Relaxed crystal structures

UPd2Ga (Pnma), relaxed in r2SCAN:
{"group": "Pnma", "cell": {"a": 7.46, "b": 7.078, "c": 5.701}, "sites": [["U", "4c", 0.0331, 0.25, 0.1492], ["Pd", "8d", 0.1817, 0.0521, 0.5794], ["Ga", "4c", 0.3832, 0.25, 0.8444]]}

Pd2MnGa (I4/mmm), relaxed in r2SCAN:
{"group": "I4/mmm", "cell": {"a": 4.029, "c": 7.163}, "sites": [["Mn", "2a", 0, 0, 0], ["Ga", "2b", 0, 0, 0.5], ["Pd", "4d", 0, 0.5, 0.25]]}

UNi2Ga (P63/mmc), relaxed in r2SCAN:
{"group": "P6_3/mmc", "cell": {"a": 4.159, "c": 8.529}, "sites": [["U", "2c", "1/3", "2/3", 0.25], ["Ga", "2a", 0, 0, 0], ["Ni", "4f", "1/3", "2/3", 0.5751]]}

ThPd2Ga (Pnma), relaxed in r2SCAN:
{"group": "Pnma", "cell": {"a": 7.689, "b": 6.969, "c": 5.818}, "sites": [["Th", "4c", 0.0448, 0.25, 0.1628], ["Pd", "8d", 0.1802, 0.0498, 0.588], ["Ga", "4c", 0.3856, 0.25, 0.8365]]}

PaPd2Ga (Pnma), relaxed in r2SCAN:
{"group": "Pnma", "cell": {"a": 8.147, "b": 6.7, "c": 5.43}, "sites": [["Pa", "4c", 0.0707, 0.25, 0.1693], ["Pd", "8d", 0.1699, 0.0419, 0.6278], ["Ga", "4c", 0.394, 0.25, 0.8252]]}

PaPt2Ga (Pnma), relaxed in r2SCAN:
{"group": "Pnma", "cell": {"a": 8.277, "b": 6.742, "c": 5.376}, "sites": [["Pa", "4c", 0.0769, 0.25, 0.1689], ["Pt", "8d", 0.1631, 0.0407, 0.6488], ["Ga", "4c", 0.3906, 0.25, 0.8329]]}

PaPt2Ga (P63/mmc), relaxed in r2SCAN:
{"group": "P6_3/mmc", "cell": {"a": 4.4, "c": 9.042}, "sites": [["Pa", "2c", "1/3", "2/3", 0.25], ["Ga", "2a", 0, 0, 0], ["Pt", "4f", "1/3", "2/3", 0.5862]]}

PaRh2Ga (P63/mmc), relaxed in r2SCAN:
{"group": "P6_3/mmc", "cell": {"a": 4.311, "c": 8.825}, "sites": [["Pa", "2c", "1/3", "2/3", 0.25], ["Ga", "2a", 0, 0, 0], ["Rh", "4f", "1/3", "2/3", 0.5845]]}

PaRh2Ga (Fm-3m), relaxed in r2SCAN:
{"group": "Fm-3m", "cell": {"a": 6.555}, "sites": [["Pa", "4a", 0, 0, 0], ["Ga", "4b", 0.5, 0.5, 0.5], ["Rh", "8c", 0.25, 0.25, 0.25]]}

PaRu2Ga (Fm-3m), relaxed in r2SCAN:
{"group": "Fm-3m", "cell": {"a": 6.488}, "sites": [["Pa", "4a", 0, 0, 0], ["Ga", "4b", 0.5, 0.5, 0.5], ["Ru", "8c", 0.25, 0.25, 0.25]]}

PaRu2Ga (P63/mmc), relaxed in r2SCAN:
{"group": "P6_3/mmc", "cell": {"a": 4.248, "c": 8.901}, "sites": [["Pa", "2c", "1/3", "2/3", 0.25], ["Ga", "2a", 0, 0, 0], ["Ru", "4f", "1/3", "2/3", 0.5921]]}

PaIr2Ga (P63/mmc), relaxed in r2SCAN:
{"group": "P6_3/mmc", "cell": {"a": 4.328, "c": 8.933}, "sites": [["Pa", "2c", "1/3", "2/3", 0.25], ["Ga", "2a", 0, 0, 0], ["Ir", "4f", "1/3", "2/3", 0.5863]]}

PaIr2Ga (P63/mmc), relaxed in PBEsol:
{"group": "P6_3/mmc", "cell": {"a": 4.319, "c": 8.808}, "sites": [["Pa", "2c", "1/3", "2/3", 0.25], ["Ga", "2a", 0, 0, 0], ["Ir", "4f", "1/3", "2/3", 0.5859]]}

Pt2TiGa (P63/mmc), relaxed in r2SCAN:
{"group": "P6_3/mmc", "cell": {"a": 4.21, "c": 8.336}, "sites": [["Ti", "2c", "1/3", "2/3", 0.25], ["Ga", "2a", 0, 0, 0], ["Pt", "4f", "1/3", "2/3", 0.5887]]}

PaIr2Ga (Pnma), relaxed in r2SCAN:
{"group": "Pnma", "cell": {"a": 8.113, "b": 6.721, "c": 5.291}, "sites": [["Pa", "4c", 0.0788, 0.25, 0.1696], ["Ir", "8d", 0.1479, 0.0371, 0.6469], ["Ga", "4c", 0.3812, 0.25, 0.8257]]}

PaIr2Ga (Pmma), relaxed in r2SCAN:
{"group": "Pmma", "cell": {"a": 5.504, "b": 4.235, "c": 6.409}, "sites": [["Pa", "2f", 0.25, 0.5, 0.2461], ["Ir", "2a", 0, 0, 0], ["Ir", "2f", 0.25, 0.5, 0.804], ["Ga", "2e", 0.25, 0, 0.6175]]}
